Relaxed structures from a DFT study of Al substituting for Ru at the asymmetric 35.4° grain boundary (1 -4 1)/(-11 -4 5) (Σ27) in CsCl-type RuAl

They can include metastable forms and reference structures, such as a clean host or a free molecule. Learned potentials proposed many of the starting structures, and made any amorphous part.

A form of the boundary (Al135Ru127), relaxed in r2SCAN:
262
Lattice="9.8936 0 0.0091 -4.4971 11.4477 -0.0093 -3.2362 3.0341 31.4967" pbc="T T T"
Al 0 0 0
Ru -1.368 7.631 0.018
Al 3.59 7.652 0.017
Al -0.882 2.728 0.679
Ru 4.059 2.751 0.684
Al 0.885 6.584 0.723
Ru 5.842 6.577 0.696
Ru -2.261 10.391 0.726
Al 2.704 10.394 0.695
Ru 1.358 1.685 1.412
Al 6.32 1.681 1.381
Al -1.806 5.53 1.422
Ru 3.148 5.513 1.387
Al -0.016 9.329 1.417
Ru 4.938 9.341 1.429
Al 3.603 0.619 2.113
Ru 8.556 0.623 2.116
Ru 0.448 4.44 2.082
Al 5.419 4.451 2.082
Al -2.716 8.273 2.136
Ru 2.235 8.283 2.126
Al 2.715 3.375 2.784
Ru 7.674 3.381 2.766
Ru -0.466 7.225 2.841
Al 4.489 7.236 2.813
Ru 1.371 11.007 2.809
Al -3.603 11.03 2.857
Al 0.016 2.288 3.517
Ru 4.969 2.316 3.459
Al 1.765 6.157 3.501
Ru 6.722 6.167 3.531
Ru -1.348 9.95 3.533
Al 3.598 9.976 3.563
Ru 2.266 1.253 4.237
Al 7.211 1.254 4.207
Al -0.905 5.107 4.192
Ru 4.058 5.111 4.154
Al 0.87 8.943 4.276
Ru 5.819 8.923 4.267
Ru 1.358 4.034 4.849
Al 6.322 3.98 4.821
Ru 3.083 7.829 4.92
Al 0.042 11.637 4.865
Al -1.862 7.899 4.991
Ru 4.965 11.646 5.1
Al 3.636 2.952 5.508
Ru -1.349 2.959 5.587
Al -2.681 10.56 5.578
Ru 0.392 6.855 5.668
Al 5.343 6.914 5.683
Ru 2.252 10.615 5.686
Al 2.667 5.719 6.219
Ru 5.847 1.886 6.319
Al 0.911 1.957 6.283
Ru -2.303 5.737 6.281
Al 4.347 9.434 6.335
Ru -0.52 9.599 6.52
Al 0.014 4.678 6.82
Ru 4.998 4.714 6.839
Ru 3.16 0.78 7.028
Al 1.756 8.558 7.025
Al 8.037 0.909 7.057
Ru -3.346 8.66 7.298
Ru 2.291 3.571 7.589
Al 7.201 3.625 7.641
Al -1.198 7.502 7.701
Al 0.975 11.136 7.768
Ru 3.759 7.356 7.871
Al -4.122 11.102 7.907
Al 4.553 2.66 8.22
Al 6.347 6.31 8.422
Ru 3.396 10.281 8.736
Al 3.897 5.148 8.845
Ru -1.125 5.329 8.903
Al 0.339 3.183 9.018
Al -1.384 10.177 8.985
Ru 1.972 1.181 9.091
Ru 6.639 1.402 9.121
Ru 0.502 8.278 9.27
Al 5.122 8.434 9.49
Al 1.443 5.872 9.712
Ru -0.787 1.25 10.082
Ru 2.774 3.538 10.195
Al 7.839 3.48 10.227
Ru -2.437 8.33 10.331
Al 4.267 1.402 10.441
Ru 1.111 10.752 10.403
Al -3.773 10.713 10.548
Al 2.562 8.54 10.625
Ru 3.873 6.37 10.877
Al -1.014 6.387 11.069
Ru 0.224 4.146 11.255
Al 5.082 4.13 11.31
Ru -1.584 11.145 11.53
Al 1.472 1.875 11.558
Ru 6.483 1.929 11.585
Al 3.326 11.164 11.604
Al -0.256 8.985 11.794
Ru 4.729 9.038 11.807
Ru 1.186 6.871 12.054
Al 6.078 6.856 12.095
Ru -2.508 4.644 12.358
Al 2.478 4.701 12.447
Al -1.112 2.429 12.614
Ru 3.796 2.441 12.656
Ru -4.335 11.667 12.822
Al 0.604 11.655 12.854
Al -2.914 9.482 12.951
Ru 2.001 9.522 12.986
Ru -1.598 7.333 13.252
Al 3.371 7.354 13.284
Al -0.221 5.179 13.546
Ru 4.709 5.186 13.55
Ru 1.106 2.958 13.811
Al 6.026 3.01 13.872
Al -2.063 12.165 13.958
Ru 2.888 12.209 13.986
Ru -0.717 9.991 14.184
Al 4.21 9.999 14.217
Al 0.654 7.832 14.415
Ru 5.607 7.851 14.431
Al -2.946 5.66 14.715
Ru 1.997 5.671 14.728
Ru -1.585 3.459 14.944
Al 3.359 3.495 14.974
Al -4.754 12.699 15.173
Ru 0.176 12.709 15.182
Ru -3.406 10.485 15.333
Al 1.534 10.495 15.355
Al -2.057 8.304 15.621
Ru 2.887 8.322 15.627
Ru -0.698 6.146 15.874
Al 4.246 6.164 15.88
Al 0.655 3.972 16.146
Ru 5.595 3.982 16.168
Ru 2.013 1.758 16.319
Al 6.944 1.769 16.328
Al -1.17 10.973 16.527
Ru 3.774 11.008 16.557
Ru 0.192 8.797 16.773
Al 5.135 8.808 16.786
Ru -3.417 6.617 17.07
Al 1.535 6.636 17.086
Al -2.021 4.469 17.284
Ru 2.906 4.477 17.317
Ru -0.699 2.259 17.515
Al 4.252 2.303 17.543
Al -3.837 11.457 17.629
Ru 1.084 11.51 17.69
Ru -2.52 9.282 17.951
Al 2.41 9.289 17.955
Al -1.182 7.114 18.217
Ru 3.787 7.134 18.249
Ru 0.188 4.946 18.515
Al 5.103 4.986 18.55
Al 1.586 2.813 18.647
Ru 6.524 2.8 18.679
Ru -1.607 12.027 18.845
Al 3.301 12.038 18.887
Al -0.288 9.766 19.054
Ru 4.697 9.824 19.143
Al -3.889 7.612 19.406
Ru 1.003 7.596 19.447
Ru -2.54 5.429 19.694
Al 2.445 5.482 19.707
Al -1.137 3.304 19.897
Ru -4.294 12.539 19.916
Al 0.717 12.593 19.943
Ru 3.773 3.322 19.971
Al -2.893 10.337 20.191
Ru 1.965 10.321 20.246
Al 3.203 8.081 20.432
Ru -1.684 8.098 20.624
Al -0.373 5.927 20.876
Al 5.963 3.755 20.953
Ru 1.079 3.715 21.098
Al -2.077 13.066 21.06
Ru 4.626 6.137 21.17
Ru -0.585 10.93 21.306
Al -5.65 10.988 21.274
Ru 2.977 13.218 21.419
Al 0.746 8.596 21.789
Al -2.933 6.033 22.011
Ru 1.687 6.189 22.231
Ru -4.45 13.066 22.38
Ru 0.217 13.287 22.41
Al 3.573 4.29 22.516
Al 1.85 11.285 22.483
Ru 3.314 9.139 22.598
Al -1.708 9.319 22.656
Ru -1.207 4.186 22.765
Al -4.158 8.157 23.079
Al -2.363 11.807 23.281
Al 6.311 3.366 23.594
Ru -1.57 7.111 23.63
Al 1.215 3.332 23.733
Al 3.387 6.966 23.8
Al -5.012 10.843 23.86
Ru -0.102 10.896 23.912
Ru 5.535 5.808 24.203
Al -5.847 13.558 24.444
Al 0.433 5.91 24.476
Ru -0.971 13.687 24.473
Ru -2.808 9.753 24.662
Al 2.175 9.79 24.681
Ru 2.709 4.869 24.981
Al -2.158 5.034 25.166
Ru 4.492 8.731 25.22
Al 1.279 12.511 25.218
Ru -3.658 12.581 25.182
Al -0.478 8.748 25.282
Ru -0.063 3.853 25.815
Al -3.154 7.553 25.818
Ru 1.798 7.613 25.833
Al 4.87 3.908 25.923
Ru 3.538 11.508 25.914
Al -1.446 11.515 25.993
Ru -2.776 2.821 26.401
Al 4.051 6.569 26.51
Al 2.147 2.831 26.636
Ru -0.894 6.639 26.581
Ru 0.832 10.434 26.652
Al -4.133 10.488 26.68
Ru -3.63 5.544 27.234
Al 1.319 5.524 27.225
Ru -1.869 9.356 27.347
Al 3.094 9.36 27.309
Al -5.022 13.213 27.294
Ru -0.077 13.215 27.264
Al -1.409 4.492 27.938
Ru 3.538 4.518 27.968
Ru -4.532 8.301 27.97
Al 0.424 8.311 28
Ru -2.779 12.151 28.042
Al 2.174 12.179 27.984
Al 5.792 3.437 28.644
Ru 0.819 3.461 28.692
Al -2.299 7.232 28.688
Ru 2.656 7.243 28.66
Ru -5.485 11.087 28.735
Al -0.526 11.093 28.717
Ru -0.046 6.185 29.375
Al 4.906 6.195 29.365
Al -3.23 10.017 29.419
Ru 1.741 10.027 29.419
Ru -6.366 13.845 29.385
Al -1.413 13.848 29.388
Ru -2.749 5.127 30.072
Al 2.205 5.139 30.084
Al 3.995 8.938 30.079
Ru -0.959 8.954 30.114
Al -4.131 12.787 30.12
Ru 0.831 12.782 30.089
Al -0.515 4.073 30.806
Ru 4.45 4.077 30.774
Ru -3.653 7.891 30.805
Al 1.304 7.883 30.778
Ru -1.87 11.716 30.817
Al 3.071 11.74 30.822
Ru 1.711 3.034 31.497
Al -1.4 6.815 31.484
Ru 3.557 6.836 31.483

A form of the boundary (Al135Ru127), relaxed in r2SCAN:
262
Lattice="9.8936 0 0.003 -4.4971 11.4477 -0.0007 -3.2543 3.1925 31.5418" pbc="T T T"
Al 0 0 0
Ru 4.947 0 0
Ru -1.365 7.633 0.018
Al 3.585 7.654 0.017
Al -0.883 2.734 0.687
Ru 4.06 2.748 0.698
Al 0.885 6.587 0.717
Ru 5.837 6.575 0.692
Ru -2.256 10.39 0.718
Al 2.694 10.394 0.707
Ru 1.366 1.684 1.398
Al 6.318 1.683 1.385
Al -1.803 5.523 1.422
Ru 3.144 5.511 1.388
Al -0.011 9.336 1.42
Ru 4.939 9.342 1.422
Al 3.599 0.622 2.121
Ru 8.549 0.628 2.126
Ru 0.459 4.445 2.084
Al 5.418 4.443 2.082
Al -2.707 8.271 2.128
Ru 2.228 8.278 2.121
Al 2.714 3.367 2.797
Ru 7.669 3.374 2.78
Ru -0.458 7.225 2.834
Al 4.479 7.227 2.799
Al -3.598 11.03 2.837
Ru 1.361 11.026 2.825
Al 0.035 2.294 3.486
Ru 4.978 2.306 3.487
Al 1.773 6.149 3.517
Ru 6.715 6.159 3.518
Ru -1.351 9.966 3.538
Al 3.579 9.983 3.548
Al -0.893 5.109 4.177
Ru 4.06 5.099 4.15
Ru 5.808 8.91 4.223
Ru 2.26 1.247 4.264
Al 7.184 1.263 4.263
Al 0.87 8.957 4.27
Al 6.337 3.957 4.841
Ru 1.361 3.998 4.911
Ru 3.09 7.871 4.898
Al 0.055 11.652 4.906
Al -1.857 7.905 4.953
Ru 4.944 11.648 4.978
Al 3.626 2.926 5.482
Ru -1.298 2.932 5.57
Al -2.76 10.539 5.587
Ru 0.413 6.851 5.665
Al 5.319 6.916 5.654
Ru 2.243 10.651 5.716
Al 2.677 5.743 6.177
Ru -2.317 5.794 6.235
Al 4.388 9.515 6.34
Al 0.912 1.859 6.367
Ru -0.532 9.55 6.474
Ru 5.838 1.91 6.607
Al -0.054 4.722 6.783
Ru 4.94 4.706 6.784
Al 1.757 8.572 6.991
Ru -1.379 12.131 7.022
Al 8.215 0.84 7.076
Ru -3.328 8.585 7.232
Al 7.369 3.702 7.508
Al -1.197 7.495 7.701
Ru 3.776 7.417 7.801
Al 0.916 11.051 7.803
Ru -4.035 11.087 7.874
Al 3.863 2.764 8.064
Al 6.296 6.277 8.437
Ru 3.235 10.256 8.738
Al 3.763 5.257 8.754
Ru -1.086 5.358 8.894
Al 0.52 3.309 9.026
Al -1.375 10.2 9.001
Ru 1.972 1.231 9.106
Al 6.716 1.335 9.22
Ru 0.516 8.328 9.226
Ru 5.755 3.78 9.299
Al 5.102 8.583 9.406
Al 1.418 5.94 9.815
Ru -0.729 1.303 10.026
Ru 2.796 3.645 10.181
Al -1.905 3.507 10.276
Ru -2.47 8.405 10.337
Ru 1 10.844 10.406
Al 4.288 1.61 10.462
Al -3.783 10.766 10.52
Al 2.529 8.61 10.659
Ru 3.896 6.441 10.849
Al -1.056 6.441 11.081
Ru 0.222 4.215 11.299
Al 5.017 4.209 11.517
Ru -1.604 11.279 11.532
Al 1.462 1.984 11.573
Ru 6.491 2.024 11.565
Al 3.282 11.273 11.586
Al -0.289 9.074 11.767
Ru 4.708 9.129 11.792
Al 6.052 6.943 12.14
Ru 1.155 6.966 12.079
Ru -2.521 4.715 12.386
Al 2.461 4.795 12.449
Al -1.135 2.499 12.664
Ru 3.729 2.509 12.749
Ru -4.361 11.75 12.818
Al 0.61 11.772 12.849
Al -2.938 9.583 12.957
Ru 1.98 9.613 12.997
Ru -1.612 7.439 13.255
Al 3.353 7.447 13.271
Al -0.255 5.274 13.57
Ru 4.678 5.289 13.633
Ru 1.091 3.048 13.85
Al 6.024 3.07 13.869
Al -2.113 12.223 13.985
Ru 2.872 12.285 14.03
Ru -0.724 10.086 14.17
Al 4.188 10.087 14.213
Al 0.63 7.924 14.437
Ru 5.579 7.938 14.458
Al -2.945 5.755 14.721
Ru 1.977 5.762 14.747
Ru -1.601 3.558 14.972
Al 3.336 3.598 15.038
Al -4.776 12.778 15.187
Ru 0.157 12.799 15.2
Ru -3.442 10.566 15.361
Al 1.511 10.572 15.365
Al -2.065 8.392 15.6
Ru 2.869 8.405 15.638
Ru -0.717 6.237 15.905
Al 4.217 6.25 15.943
Al 0.64 4.07 16.177
Ru 5.594 4.076 16.181
Ru 1.995 1.844 16.343
Al 6.927 1.864 16.356
Al -1.184 11.044 16.505
Ru 3.753 11.084 16.571
Ru 0.175 8.88 16.796
Al 5.097 8.887 16.821
Ru -3.427 6.704 17.084
Al 1.521 6.718 17.105
Al -2.037 4.555 17.33
Ru 2.876 4.556 17.373
Ru -0.72 2.357 17.513
Al 4.265 2.419 17.558
Al -3.872 11.572 17.674
Ru 1.061 11.594 17.692
Ru -2.526 9.353 17.91
Al 2.406 9.368 17.973
Al -1.201 7.195 18.272
Ru 3.763 7.204 18.288
Ru 0.171 5.03 18.546
Al 5.09 5.059 18.586
Al 1.542 2.87 18.693
Ru 6.513 2.893 18.725
Ru -1.578 12.133 18.793
Al 3.287 12.143 18.879
Al -0.309 9.847 19.094
Ru 4.672 9.927 19.157
Al -3.901 7.699 19.402
Ru 0.996 7.676 19.463
Ru -2.556 5.513 19.75
Al 2.44 5.568 19.775
Al -1.13 3.369 19.956
Ru 3.755 3.363 20.011
Al -2.865 10.433 20.025
Ru -4.339 12.618 19.978
Al 0.69 12.658 19.97
Ru 1.93 10.427 20.243
Al 3.208 8.201 20.462
Ru -1.744 8.201 20.694
Al -0.378 6.032 20.884
Al 5.935 3.876 21.023
Ru 1.152 3.798 21.136
Al -2.136 13.032 21.08
Ru 4.622 6.237 21.206
Al 4.057 11.135 21.266
Ru -0.644 10.997 21.362
Ru 2.881 13.339 21.516
Al 0.734 8.702 21.728
Al -2.951 6.059 22.136
Ru -3.603 10.863 22.243
Ru 1.635 6.314 22.317
Al -4.564 13.307 22.323
Ru 0.179 13.411 22.436
Al 3.527 4.442 22.541
Al 1.632 11.333 22.516
Ru 3.237 9.285 22.648
Ru -1.084 4.386 22.805
Al -1.611 9.385 22.789
Al -4.144 8.365 23.106
Al -1.711 11.878 23.479
Al 1.235 3.591 23.739
Ru 6.187 3.556 23.669
Ru -1.624 7.225 23.742
Al 3.348 7.147 23.842
Al -5.217 10.94 24.034
Ru 5.48 6.057 24.31
Ru 3.531 2.511 24.52
Al -6.064 13.802 24.467
Al 0.395 6.07 24.551
Ru -2.788 9.936 24.759
Al 2.205 9.92 24.759
Ru -3.686 12.732 24.935
Ru 2.684 5.092 25.069
Al -2.236 5.127 25.203
Al 1.239 12.784 25.176
Ru 4.469 8.849 25.308
Al -0.526 8.899 25.365
Ru -0.092 3.991 25.827
Al -3.168 7.726 25.889
Ru 1.739 7.791 25.877
Al 4.911 4.103 25.956
Ru 3.45 11.71 25.973
Al -1.474 11.716 26.061
Ru -2.792 2.994 26.564
Al 2.096 2.99 26.636
Al 4.009 6.738 26.59
Ru -0.938 6.772 26.645
Ru 0.791 10.644 26.631
Al -4.185 10.686 26.701
Ru -3.657 5.732 27.32
Al 1.282 5.685 27.273
Al -5.033 13.38 27.279
Ru -0.108 13.395 27.279
Ru -1.908 9.543 27.392
Al 3.045 9.534 27.366
Al -1.427 4.659 27.995
Ru 3.503 4.676 28.005
Ru -4.564 8.483 28.024
Al 0.379 8.493 28.026
Ru -2.827 12.336 28.056
Al 2.117 12.348 28.057
Ru 0.791 3.616 28.718
Al 5.75 3.612 28.706
Al -2.327 7.415 28.744
Ru 2.609 7.417 28.708
Al -0.563 11.275 28.745
Ru -5.518 11.268 28.762
Ru -0.077 6.364 29.422
Al 4.859 6.371 29.415
Ru -6.397 14.014 29.417
Al -1.448 14.02 29.422
Al -3.266 10.199 29.46
Ru 1.693 10.197 29.459
Ru -2.787 5.3 30.12
Al 2.163 5.306 30.123
Al 3.955 9.119 30.121
Ru 0.785 12.958 30.144
Ru -0.992 9.131 30.154
Al -4.167 12.96 30.157
Al -0.542 4.248 30.835
Ru 4.408 4.252 30.824
Al 1.266 8.055 30.825
Ru -1.909 11.894 30.845
Ru -3.685 8.067 30.85
Al 3.034 11.909 30.855
Al -1.434 6.988 31.526
Ru 3.517 7.009 31.524

A form of the boundary (Al137Ru129), relaxed in r2SCAN:
266
Lattice="9.8936 0 0.0077 -4.4971 11.4477 -0.0051 -5.5871 2.1832 31.8681" pbc="T T T"
Al 0 0 0
Al 1.793 3.804 0.009
Ru 6.743 3.824 0.025
Al -0.914 2.747 0.721
Ru 4.043 2.767 0.723
Al 0.899 6.575 0.711
Ru 5.848 6.564 0.678
Ru -2.255 10.391 0.699
Al 2.71 10.383 0.683
Ru 1.33 1.703 1.431
Al 6.301 1.702 1.407
Al -1.798 5.514 1.417
Ru 3.152 5.508 1.391
Al 0.016 9.323 1.38
Ru 4.951 9.336 1.392
Al 3.596 0.644 2.097
Ru 8.537 0.638 2.14
Ru 0.434 4.431 2.118
Al 5.392 4.455 2.128
Al -2.694 8.249 2.074
Ru 2.256 8.27 2.101
Al 2.694 3.413 2.826
Ru -0.442 7.215 2.804
Al 4.524 7.2 2.765
Al -3.621 11.042 2.824
Ru 1.374 11.037 2.793
Ru 7.632 3.387 2.853
Ru 4.941 2.315 3.528
Al 1.791 6.095 3.477
Ru 6.758 6.146 3.499
Ru -1.355 9.968 3.45
Al 3.58 9.979 3.528
Al -0.063 2.328 3.594
Ru 2.216 1.288 4.23
Al -0.911 5.055 4.238
Ru 4.047 5.092 4.227
Ru -4.024 8.928 4.166
Al 0.923 8.974 4.195
Al 7.191 1.315 4.271
Ru 3.153 7.809 4.819
Al -0.036 11.669 4.803
Al -1.795 7.899 4.893
Ru 1.312 3.981 4.961
Al 6.239 3.97 4.957
Ru -4.997 11.643 5.024
Ru 0.464 6.833 5.535
Al 5.44 6.836 5.549
Al -2.692 10.633 5.527
Al 3.62 2.956 5.569
Ru 2.247 10.74 5.759
Ru -1.434 2.948 5.895
Al 4.447 9.45 6.14
Al 0.793 1.801 6.306
Ru -2.329 5.727 6.25
Al 2.605 5.708 6.282
Ru -0.401 9.719 6.305
Ru 5.654 1.629 6.562
Al 1.942 8.531 6.807
Ru 4.774 4.688 7.034
Al 0.075 4.802 6.968
Ru -3.038 8.733 7.1
Al 8.172 0.671 7.449
Al -0.909 7.34 7.445
Al 3.282 0.765 7.5
Ru 4.113 7.346 7.616
Ru 2.172 3.235 7.665
Al 6.782 3.515 7.678
Al -3.404 6.695 8.352
Ru 1.392 6.807 8.468
Al 0.301 9.309 8.624
Al -4.746 9.491 8.598
Ru -3.593 11.917 8.702
Ru -1.596 5.012 8.838
Al -0.416 2.728 8.938
Ru 4.523 2.726 8.933
Al 3.15 5.081 8.94
Al 1.292 11.982 9.131
Ru 2.693 9.723 9.151
Al -2.212 9.909 9.428
Ru -1.143 7.628 9.849
Ru 5.341 5.333 9.935
Al 3.818 7.547 9.976
Ru -1.824 0.992 10.17
Ru 1.802 3.204 10.178
Al 0.396 5.39 10.201
Al 3.055 1.031 10.332
Al 6.771 3.233 10.307
Ru -3.71 8.156 10.718
Ru -0.046 10.341 10.726
Al 1.245 8.082 10.88
Al -5.067 10.38 10.864
Al -2.337 5.851 11.193
Ru 2.598 5.866 11.222
Ru -0.9 3.64 11.353
Al 4.01 3.698 11.401
Al 0.394 1.486 11.479
Ru 5.323 1.509 11.489
Ru -2.757 10.815 11.745
Al 2.227 10.818 11.749
Al -1.469 8.642 12.118
Ru 3.473 8.632 12.104
Al 4.892 6.434 12.287
Ru -0.092 6.45 12.364
Al 1.265 4.205 12.609
Ru 6.222 4.215 12.565
Al -2.344 2.011 12.693
Ru 2.616 2.03 12.728
Ru -5.481 11.338 13.044
Al -0.545 11.332 13.043
Al -4.123 9.111 13.186
Ru 0.82 9.13 13.235
Ru -2.789 6.92 13.476
Al 2.159 6.924 13.519
Al -1.417 4.712 13.694
Ru 3.536 4.724 13.726
Ru -0.093 2.501 13.927
Al 4.858 2.507 13.916
Al -3.206 11.797 14.138
Ru 1.727 11.785 14.143
Ru -1.897 9.618 14.417
Al 3.06 9.614 14.446
Ru 4.421 7.422 14.635
Al -0.532 7.431 14.654
Al -4.134 5.223 14.893
Ru 0.818 5.216 14.9
Ru -2.779 3.025 15.077
Al 2.167 3.022 15.09
Al -5.948 12.298 15.388
Ru -0.987 12.298 15.365
Ru -4.573 10.117 15.567
Al 0.371 10.11 15.586
Al -3.241 7.908 15.811
Ru 1.717 7.915 15.837
Ru -1.883 5.712 16.028
Al 3.075 5.718 16.054
Al -0.537 3.517 16.279
Ru 4.407 3.51 16.299
Ru 0.821 1.329 16.5
Al 5.782 1.328 16.477
Al -2.333 10.605 16.775
Ru 2.613 10.602 16.788
Ru -0.983 8.41 16.965
Al 3.968 8.404 16.972
Ru -4.587 6.204 17.23
Al 0.366 6.196 17.211
Al -3.225 4.013 17.419
Ru 1.732 4.008 17.448
Ru -1.893 1.841 17.722
Al 3.04 1.83 17.727
Al -5.023 11.12 17.949
Ru -0.073 11.125 17.938
Ru -3.702 8.902 18.139
Al 1.251 8.915 18.171
Al -2.325 6.703 18.346
Ru 2.624 6.706 18.389
Ru -0.986 4.497 18.63
Al 3.957 4.516 18.679
Al 0.379 2.295 18.822
Ru 5.315 2.289 18.821
Ru -2.781 11.597 19.137
Al 2.179 11.616 19.172
Ru -6.387 9.412 19.3
Al -1.43 9.421 19.256
Ru -0.074 7.177 19.501
Al -5.058 7.193 19.578
Al 1.304 4.985 19.747
Ru -3.639 4.995 19.762
Al -2.393 2.809 20.116
Ru 2.591 2.811 20.12
Ru -5.489 12.118 20.376
Al -0.559 12.141 20.386
Al -4.176 9.929 20.464
Ru 0.735 9.986 20.512
Ru -2.764 7.76 20.643
Al 2.172 7.776 20.672
Al 4.901 3.246 21.001
Al -1.411 5.544 20.985
Ru -0.12 3.286 21.139
Ru 3.545 5.471 21.147
Al -3.22 12.596 21.533
Al -6.937 10.393 21.558
Al -0.562 8.237 21.664
Ru -1.968 10.423 21.687
Ru 1.659 12.635 21.695
Al -3.984 6.08 21.889
Ru -5.507 8.293 21.93
Ru 0.977 5.998 22.016
Al 2.046 3.717 22.437
Al -1.458 1.645 22.734
Ru -2.858 3.903 22.714
Al -3.316 8.546 22.925
Ru -4.689 10.9 22.932
Al 0.251 10.898 22.927
Ru 1.43 8.614 23.027
Ru 3.427 1.709 23.163
Al -0.467 4.318 23.241
Al 4.58 4.136 23.267
Ru -1.558 6.82 23.397
Al 3.238 6.932 23.513
Ru -4.278 6.28 24.249
Al -6.948 10.112 24.187
Ru -2.338 10.392 24.2
Al 0.744 6.287 24.42
Al -3.447 12.861 24.365
Al -8.337 12.956 24.416
Ru 2.872 4.893 24.765
Ru -4.94 8.939 24.831
Al -0.24 8.824 24.897
Al -2.107 5.096 25.058
Ru -5.82 11.997 25.303
Ru 0.235 3.908 25.56
Al -2.77 7.919 25.583
Ru 2.163 7.899 25.615
Al -0.958 11.825 25.559
Al -4.612 4.177 25.725
Ru 1.269 10.678 25.97
Ru -2.413 2.886 26.106
Al 2.526 2.993 26.338
Al -5.606 6.791 26.316
Ru -0.63 6.794 26.33
Al -3.785 10.671 26.296
Ru 4.831 1.983 26.841
Ru -1.477 9.646 26.904
Al -6.405 9.657 26.908
Al 1.629 5.727 26.972
Ru -3.318 5.818 27.046
Al -0.13 1.958 27.062
Ru -4.212 8.534 27.638
Al 0.746 8.572 27.627
Al -7.357 12.311 27.594
Ru -2.382 12.339 27.636
Al -1.089 4.653 27.67
Ru 3.859 4.699 27.699
Al -3.746 3.648 28.337
Ru -5.107 11.312 28.337
Al -0.102 11.298 28.271
Ru 1.189 3.659 28.415
Ru -6.924 7.481 28.366
Al -1.957 7.531 28.388
Al 3.455 2.584 29.041
Ru -7.798 10.24 29.012
Al -2.859 10.214 29.039
Ru -1.539 2.59 29.072
Al -4.69 6.427 29.1
Ru 0.276 6.411 29.061
Al -5.558 9.171 29.737
Ru -0.599 9.196 29.747
Ru -8.703 12.989 29.725
Ru -2.421 5.356 29.764
Al 2.528 5.377 29.791
Al -3.761 12.982 29.768
Al 1.632 8.112 30.448
Ru -1.495 11.923 30.434
Ru -5.117 4.291 30.473
Al -0.181 4.303 30.485
Ru -3.318 8.118 30.474
Al -6.467 11.925 30.458
Ru -4.209 10.86 31.142
Al 0.749 10.879 31.144
Al -2.876 3.244 31.182
Ru 2.089 3.236 31.166
Ru -6.014 7.062 31.187
Al -1.065 7.052 31.154
Ru -6.908 9.803 31.84
Ru -0.64 2.183 31.868
Al -1.959 9.822 31.857
